Relaxed structures from a DFT study of H2 adsorbed on Ru(0001) precovered with 6.9 CH3 per nm²

They can include metastable forms and reference structures, such as a clean host or a free molecule. Learned potentials proposed many of the starting structures, and made any amorphous part.

A slab (C7H23Ru64), relaxed in rev-vdW-DF2 with the first 32 atoms held:
94
Lattice="10.8425 0 0 -5.4212 9.3898 0 0 0 22.5" pbc="T T F"
Ru 0 1.565 6
Ru 2.711 1.565 6
Ru 5.421 1.565 6
Ru 8.132 1.565 6
Ru -1.355 3.912 6
Ru 1.355 3.912 6
Ru 4.066 3.912 6
Ru 6.777 3.912 6
Ru -2.711 6.26 6
Ru 0 6.26 6
Ru 2.711 6.26 6
Ru 5.421 6.26 6
Ru -4.066 8.607 6
Ru -1.355 8.607 6
Ru 1.355 8.607 6
Ru 4.066 8.607 6
Ru 1.355 0.783 8.138
Ru 4.066 0.783 8.138
Ru 6.777 0.783 8.138
Ru 9.487 0.783 8.138
Ru 0 3.13 8.138
Ru 2.711 3.13 8.138
Ru 5.421 3.13 8.138
Ru 8.132 3.13 8.138
Ru -1.355 5.477 8.138
Ru 1.355 5.477 8.138
Ru 4.066 5.477 8.138
Ru 6.777 5.477 8.138
Ru -2.711 7.825 8.138
Ru 0 7.825 8.138
Ru 2.711 7.825 8.138
Ru 5.421 7.825 8.138
Ru -1.348 8.605 10.243
Ru 5.44 1.546 10.274
Ru 0.006 1.577 10.272
Ru 2.714 1.555 10.259
Ru 8.127 1.558 10.262
Ru -1.334 3.9 10.273
Ru 1.351 3.905 10.254
Ru 4.069 3.927 10.269
Ru 6.777 3.91 10.262
Ru 2.734 6.244 10.269
Ru -2.706 6.264 10.272
Ru -0.002 6.259 10.259
Ru 5.419 6.254 10.253
Ru -4.055 8.598 10.271
Ru 1.353 8.62 10.273
Ru 4.07 8.601 10.262
Ru 1.316 0.76 12.325
Ru 4.069 0.82 12.327
Ru 9.516 0.757 12.321
Ru 2.733 3.107 12.315
Ru 5.382 3.096 12.32
Ru 8.129 3.164 12.318
Ru -1.389 5.443 12.326
Ru 6.802 5.449 12.321
Ru 1.354 5.506 12.312
Ru 0.033 7.804 12.331
Ru 2.668 7.797 12.319
Ru 5.415 7.858 12.32
Ru 6.815 0.802 12.398
Ru 0.04 3.15 12.388
Ru 4.104 5.497 12.389
Ru -2.705 7.824 12.387
C 4.024 2.325 14.037
C 1.316 7.02 14.037
H -2.179 8.105 14.017
C 8.101 4.703 14.05
H -2.996 7.673 14.09
C 5.408 9.364 14.05
H 0.893 0.489 14.464
H 9.951 0.505 14.492
C 6.924 0.871 14.548
H 4.016 1.305 14.498
H 4.922 2.843 14.459
H 3.135 2.864 14.455
C 0.132 3.21 14.541
H 8.119 3.678 14.494
H -1.843 5.231 14.466
H 7.214 5.226 14.488
C 4.191 5.552 14.54
H 1.336 5.983 14.456
H 0.429 7.526 14.495
H 2.214 7.539 14.459
H 5.415 8.336 14.492
H 7.819 0.358 14.933
H 6.934 1.9 14.936
H -0.756 2.7 14.944
H 1.024 2.698 14.931
H 0.139 4.238 14.932
H 3.305 5.041 14.947
H 5.085 5.039 14.927
H 4.199 6.581 14.93
H 6.038 0.361 14.958

A slab (C7H23Ru64), relaxed in rev-vdW-DF2 with the first 32 atoms held:
94
Lattice="10.8425 0 0 -5.4212 9.3898 0 0 0 22.5" pbc="T T F"
Ru 0 1.565 6
Ru 2.711 1.565 6
Ru 5.421 1.565 6
Ru 8.132 1.565 6
Ru -1.355 3.912 6
Ru 1.355 3.912 6
Ru 4.066 3.912 6
Ru 6.777 3.912 6
Ru -2.711 6.26 6
Ru 0 6.26 6
Ru 2.711 6.26 6
Ru 5.421 6.26 6
Ru -4.066 8.607 6
Ru -1.355 8.607 6
Ru 1.355 8.607 6
Ru 4.066 8.607 6
Ru 1.355 0.783 8.138
Ru 4.066 0.783 8.138
Ru 6.777 0.783 8.138
Ru 9.487 0.783 8.138
Ru 0 3.13 8.138
Ru 2.711 3.13 8.138
Ru 5.421 3.13 8.138
Ru 8.132 3.13 8.138
Ru -1.355 5.477 8.138
Ru 1.355 5.477 8.138
Ru 4.066 5.477 8.138
Ru 6.777 5.477 8.138
Ru -2.711 7.825 8.138
Ru 0 7.825 8.138
Ru 2.711 7.825 8.138
Ru 5.421 7.825 8.138
Ru 2.714 1.55 10.251
Ru 0.001 1.559 10.252
Ru 5.427 1.579 10.271
Ru 8.136 1.555 10.253
Ru -1.341 3.909 10.259
Ru 1.355 3.926 10.268
Ru 4.081 3.903 10.269
Ru 6.768 3.9 10.269
Ru -2.707 6.272 10.267
Ru 0.022 6.256 10.258
Ru 2.703 6.251 10.271
Ru 5.429 6.255 10.258
Ru -4.049 8.603 10.265
Ru -1.359 8.599 10.27
Ru 1.364 8.605 10.257
Ru 4.062 8.614 10.272
Ru 1.312 0.786 12.329
Ru 4.111 0.757 12.325
Ru 6.758 0.761 12.33
Ru 9.508 0.809 12.343
Ru 0.006 3.09 12.328
Ru 2.711 3.142 12.344
Ru 8.139 3.165 12.312
Ru -1.377 5.462 12.306
Ru 4.079 5.512 12.318
Ru 6.823 5.452 12.328
Ru 2.75 7.806 12.338
Ru 5.394 7.804 12.311
Ru 0.008 7.859 12.316
Ru 5.42 3.145 12.402
Ru 1.31 5.48 12.395
Ru -2.738 7.845 12.383
H 2.66 2.636 14.027
C -2.633 4.695 14.036
C 0.05 9.375 14.035
C -0.04 1.536 14.079
H 2.646 3.52 14.054
C 4.087 7.077 14.051
H 4.588 0.507 14.478
H 6.376 0.505 14.453
H 0.827 0.996 14.528
H 9.882 1.031 14.481
H -0.039 2.56 14.523
H 8.232 3.656 14.456
H -1.742 5.222 14.461
H 7.316 5.191 14.486
C 1.088 5.503 14.55
H 4.089 6.048 14.489
H 3.169 7.581 14.463
H 4.957 7.613 14.503
C -2.862 7.94 14.528
H 0.054 8.348 14.475
C 5.425 3.203 14.557
H 6.368 2.785 14.938
H 5.328 4.231 14.939
H 0.475 4.663 14.911
H 0.628 6.43 14.923
H -3.751 7.423 14.921
H -1.97 7.446 14.946
H -2.879 8.977 14.899
H 4.6 2.611 14.975
H 2.084 5.412 15.011

A slab (C7H23Ru64), relaxed in rev-vdW-DF2 with the first 32 atoms held:
94
Lattice="10.8425 0 0 -5.4212 9.3898 0 0 0 22.5" pbc="T T F"
Ru 0 1.565 6
Ru 2.711 1.565 6
Ru 5.421 1.565 6
Ru 8.132 1.565 6
Ru -1.355 3.912 6
Ru 1.355 3.912 6
Ru 4.066 3.912 6
Ru 6.777 3.912 6
Ru -2.711 6.26 6
Ru 0 6.26 6
Ru 2.711 6.26 6
Ru 5.421 6.26 6
Ru -4.066 8.607 6
Ru -1.355 8.607 6
Ru 1.355 8.607 6
Ru 4.066 8.607 6
Ru 1.355 0.783 8.138
Ru 4.066 0.783 8.138
Ru 6.777 0.783 8.138
Ru 9.487 0.783 8.138
Ru 0 3.13 8.138
Ru 2.711 3.13 8.138
Ru 5.421 3.13 8.138
Ru 8.132 3.13 8.138
Ru -1.355 5.477 8.138
Ru 1.355 5.477 8.138
Ru 4.066 5.477 8.138
Ru 6.777 5.477 8.138
Ru -2.711 7.825 8.138
Ru 0 7.825 8.138
Ru 2.711 7.825 8.138
Ru 5.421 7.825 8.138
Ru 5.422 1.557 10.249
Ru 0.004 1.57 10.269
Ru 2.723 1.563 10.262
Ru 8.133 1.556 10.252
Ru -1.341 3.917 10.27
Ru 1.347 3.904 10.267
Ru 4.073 3.905 10.265
Ru 6.788 3.906 10.261
Ru -0.005 6.246 10.272
Ru -2.691 6.256 10.264
Ru 2.717 6.253 10.256
Ru 5.423 6.271 10.265
Ru -4.068 8.596 10.272
Ru -1.349 8.607 10.261
Ru 1.353 8.613 10.269
Ru 4.084 8.601 10.264
Ru 1.391 0.765 12.316
Ru 4.05 0.753 12.335
Ru 6.789 0.806 12.337
Ru 9.445 0.79 12.33
Ru 8.147 3.087 12.324
Ru 5.437 3.165 12.319
Ru 1.353 5.513 12.327
Ru 4.117 5.463 12.32
Ru 6.749 5.46 12.306
Ru 0.041 7.804 12.332
Ru 2.686 7.802 12.312
Ru -2.7 7.857 12.322
Ru 0.012 3.119 12.394
Ru 2.734 3.147 12.364
Ru -1.399 5.48 12.393
Ru 5.396 7.845 12.376
H 2.599 3.662 14.03
C 5.45 4.676 14.048
C 2.774 0 14.053
C 8.057 1.507 14.066
H 3.003 2.867 14.075
C 1.359 7.08 14.05
H 1.892 0.528 14.484
H 3.682 0.513 14.475
H 7.151 0.985 14.479
H 8.943 0.994 14.51
H 8.033 2.535 14.5
C 0.128 2.994 14.548
H 5.444 3.636 14.471
H 4.545 5.184 14.473
H 6.33 5.194 14.497
C -1.72 5.572 14.524
H 1.36 6.058 14.502
H 0.447 7.597 14.459
H 2.237 7.617 14.489
C 5.273 7.954 14.522
H -2.651 8.37 14.5
H 0.644 2.086 14.893
H -2.269 4.69 14.886
H -2.265 6.462 14.87
H 4.38 7.444 14.914
H 6.16 7.455 14.944
H 5.258 8.992 14.891
H -0.879 3.001 14.98
H 0.668 3.862 14.951
H -0.73 5.566 15.001

A slab (C7H23Ru64), relaxed in rev-vdW-DF2 with the first 32 atoms held:
94
Lattice="10.8425 0 0 -5.4212 9.3898 0 0 0 22.5" pbc="T T F"
Ru 0 1.565 6
Ru 2.711 1.565 6
Ru 5.421 1.565 6
Ru 8.132 1.565 6
Ru -1.355 3.912 6
Ru 1.355 3.912 6
Ru 4.066 3.912 6
Ru 6.777 3.912 6
Ru -2.711 6.26 6
Ru 0 6.26 6
Ru 2.711 6.26 6
Ru 5.421 6.26 6
Ru -4.066 8.607 6
Ru -1.355 8.607 6
Ru 1.355 8.607 6
Ru 4.066 8.607 6
Ru 1.355 0.783 8.138
Ru 4.066 0.783 8.138
Ru 6.777 0.783 8.138
Ru 9.487 0.783 8.138
Ru 0 3.13 8.138
Ru 2.711 3.13 8.138
Ru 5.421 3.13 8.138
Ru 8.132 3.13 8.138
Ru -1.355 5.477 8.138
Ru 1.355 5.477 8.138
Ru 4.066 5.477 8.138
Ru 6.777 5.477 8.138
Ru -2.711 7.825 8.138
Ru 0 7.825 8.138
Ru 2.711 7.825 8.138
Ru 5.421 7.825 8.138
Ru 2.719 6.253 10.25
Ru 0.005 1.569 10.268
Ru 2.723 1.577 10.264
Ru 5.438 1.557 10.262
Ru 8.128 1.558 10.284
Ru -1.35 3.913 10.257
Ru 1.37 3.897 10.264
Ru 4.059 3.906 10.268
Ru 6.789 3.904 10.262
Ru -2.698 6.263 10.255
Ru -0.011 6.256 10.27
Ru 5.43 6.265 10.254
Ru -4.067 8.588 10.274
Ru -1.351 8.606 10.256
Ru 1.356 8.62 10.268
Ru 4.083 8.599 10.264
Ru 9.497 0.738 12.338
Ru 1.415 0.774 12.306
Ru 4.051 0.763 12.318
Ru 8.17 3.141 12.339
Ru -0.025 3.156 12.336
Ru 5.428 3.168 12.315
Ru -1.371 5.446 12.346
Ru 1.358 5.507 12.306
Ru 4.115 5.474 12.331
Ru 6.746 5.478 12.323
Ru 0.027 7.799 12.33
Ru 2.671 7.791 12.309
Ru -2.704 7.858 12.342
Ru 6.773 0.812 12.39
Ru 2.689 3.152 12.384
Ru 5.377 7.876 12.377
C 5.451 4.744 14.043
C -2.641 9.373 14.043
C -1.353 3.922 14.072
C 1.297 7 14.053
H 9.765 0.45 14.328
C 4.803 8.792 14.257
H 0.373 7.516 14.44
H 1.92 0.544 14.477
H 3.697 0.465 14.469
C 6.755 0.948 14.542
C 2.562 3.225 14.53
H -0.451 3.426 14.51
H 8.606 3.412 14.528
H 5.435 3.712 14.474
H -1.36 4.971 14.478
H 4.566 5.277 14.481
H 6.353 5.26 14.469
H 1.26 5.967 14.481
H 2.152 7.516 14.54
H -2.677 8.335 14.476
H 4.091 8.148 14.795
H 5.835 0.494 14.944
H 6.806 1.984 14.91
H 1.654 2.728 14.905
H 3.436 2.694 14.943
H 2.572 4.253 14.921
H -5.129 8.886 14.867
H 7.616 0.402 14.956
H -0.642 1.546 16.755
H -0.133 2.054 16.972

A slab (C7H23Ru64), relaxed in rev-vdW-DF2 with the first 32 atoms held:
94
Lattice="10.8425 0 0 -5.4212 9.3898 0 0 0 25" pbc="T T F"
Ru 0 1.565 6
Ru 2.711 1.565 6
Ru 5.421 1.565 6
Ru 8.132 1.565 6
Ru -1.355 3.912 6
Ru 1.355 3.912 6
Ru 4.066 3.912 6
Ru 6.777 3.912 6
Ru -2.711 6.26 6
Ru 0 6.26 6
Ru 2.711 6.26 6
Ru 5.421 6.26 6
Ru -4.066 8.607 6
Ru -1.355 8.607 6
Ru 1.355 8.607 6
Ru 4.066 8.607 6
Ru 1.355 0.783 8.138
Ru 4.066 0.783 8.138
Ru 6.777 0.783 8.138
Ru 9.487 0.783 8.138
Ru 0 3.13 8.138
Ru 2.711 3.13 8.138
Ru 5.421 3.13 8.138
Ru 8.132 3.13 8.138
Ru -1.355 5.477 8.138
Ru 1.355 5.477 8.138
Ru 4.066 5.477 8.138
Ru 6.777 5.477 8.138
Ru -2.711 7.825 8.138
Ru 0 7.825 8.138
Ru 2.711 7.825 8.138
Ru 5.421 7.825 8.138
Ru 0.018 1.555 10.278
Ru 2.705 1.553 10.267
Ru 5.432 1.551 10.27
Ru 8.13 1.559 10.255
Ru -1.352 3.909 10.271
Ru 1.353 3.916 10.264
Ru 4.07 3.914 10.256
Ru 6.787 3.922 10.261
Ru 5.443 6.247 10.266
Ru -2.718 6.252 10.267
Ru 0.022 6.254 10.27
Ru 2.699 6.251 10.265
Ru -4.058 8.616 10.251
Ru -1.351 8.605 10.262
Ru 1.352 8.607 10.25
Ru 4.073 8.612 10.258
Ru 4.077 0.824 12.331
Ru 6.8 0.774 12.343
Ru 9.463 0.821 12.341
Ru 0.002 3.132 12.312
Ru 2.738 3.115 12.321
Ru 5.388 3.113 12.31
Ru 8.128 3.089 12.334
Ru -1.348 5.514 12.324
Ru 4.071 5.53 12.319
Ru -2.678 7.813 12.325
Ru -0.032 7.816 12.333
Ru 2.747 7.808 12.316
Ru 5.396 7.808 12.308
Ru 1.332 0.762 12.38
Ru 1.362 5.441 12.394
Ru 6.778 5.435 12.386
C 4.099 2.348 14.05
C -1.355 7.101 14.036
C 4.084 7.107 14.034
C 8.051 1.517 14.07
H 7.139 0.957 14.433
C 1.203 0.744 14.529
H 4.092 1.304 14.465
H 7.979 2.534 14.519
H 4.993 2.846 14.499
H 3.201 2.852 14.484
C 6.788 5.293 14.533
C 1.403 5.358 14.541
H -1.348 6.066 14.462
H 4.072 6.084 14.481
H -2.257 7.607 14.468
H -0.465 7.625 14.474
H 3.192 7.641 14.457
H 4.984 7.62 14.459
H 8.926 1.021 14.55
H 2.028 0.14 14.938
H 0.256 0.327 14.906
H 1.292 1.77 14.915
H -0.807 3.261 14.922
H 2.289 4.825 14.919
H 5.891 4.787 14.923
H 7.672 4.755 14.909
H 0.515 4.861 14.948
H 6.809 6.313 14.949
H 1.431 6.388 14.93
H -0.664 2.976 15.609

A slab (C7H23Ru64), relaxed in rev-vdW-DF2 with the first 32 atoms held:
94
Lattice="10.8425 0 0 -5.4212 9.3898 0 0 0 25" pbc="T T F"
Ru 0 1.565 6
Ru 2.711 1.565 6
Ru 5.421 1.565 6
Ru 8.132 1.565 6
Ru -1.355 3.912 6
Ru 1.355 3.912 6
Ru 4.066 3.912 6
Ru 6.777 3.912 6
Ru -2.711 6.26 6
Ru 0 6.26 6
Ru 2.711 6.26 6
Ru 5.421 6.26 6
Ru -4.066 8.607 6
Ru -1.355 8.607 6
Ru 1.355 8.607 6
Ru 4.066 8.607 6
Ru 1.355 0.783 8.138
Ru 4.066 0.783 8.138
Ru 6.777 0.783 8.138
Ru 9.487 0.783 8.138
Ru 0 3.13 8.138
Ru 2.711 3.13 8.138
Ru 5.421 3.13 8.138
Ru 8.132 3.13 8.138
Ru -1.355 5.477 8.138
Ru 1.355 5.477 8.138
Ru 4.066 5.477 8.138
Ru 6.777 5.477 8.138
Ru -2.711 7.825 8.138
Ru 0 7.825 8.138
Ru 2.711 7.825 8.138
Ru 5.421 7.825 8.138
Ru -1.359 8.6 10.244
Ru 5.441 1.548 10.27
Ru 0.006 1.577 10.271
Ru 2.716 1.562 10.261
Ru 8.128 1.559 10.269
Ru -1.333 3.902 10.272
Ru 1.35 3.905 10.255
Ru 4.071 3.926 10.271
Ru 6.779 3.909 10.26
Ru 2.733 6.247 10.271
Ru -2.705 6.27 10.274
Ru 0.004 6.259 10.26
Ru 5.414 6.252 10.255
Ru -4.047 8.596 10.275
Ru 1.355 8.622 10.271
Ru 4.069 8.605 10.26
Ru 1.329 0.739 12.334
Ru 4.052 0.798 12.338
Ru 9.516 0.76 12.325
Ru 2.74 3.108 12.319
Ru 5.383 3.097 12.323
Ru 8.133 3.165 12.322
Ru -1.4 5.466 12.336
Ru 1.356 5.512 12.315
Ru 6.809 5.474 12.322
Ru -2.675 7.844 12.318
Ru 0.007 7.8 12.342
Ru 2.668 7.798 12.323
Ru 5.437 7.853 12.321
Ru 6.816 0.804 12.4
Ru 0.036 3.149 12.393
Ru 4.103 5.497 12.392
C 4.022 2.318 14.036
C 1.306 7.024 14.035
C 8.1 4.742 14.053
C 5.439 9.344 14.052
H 0.912 0.468 14.49
H 9.97 0.484 14.474
C 6.944 0.882 14.546
H 4.005 1.278 14.459
H 3.139 2.846 14.476
H 4.924 2.814 14.473
C 0.117 3.202 14.542
H 8.11 3.704 14.471
H -1.853 5.258 14.495
H 7.21 5.256 14.494
C 4.187 5.55 14.54
H 1.319 5.996 14.475
H 0.397 7.533 14.458
H 2.187 7.557 14.472
H 5.44 8.318 14.497
H 7.837 0.365 14.93
H 6.962 1.912 14.932
H -0.776 2.694 14.941
H 1.005 2.683 14.932
H 0.128 4.229 14.935
H 3.295 5.043 14.941
H 5.076 5.032 14.929
H 4.197 6.578 14.932
H 6.056 0.379 14.959
H -3.461 7.395 16.488
H -3.976 7.097 16.947
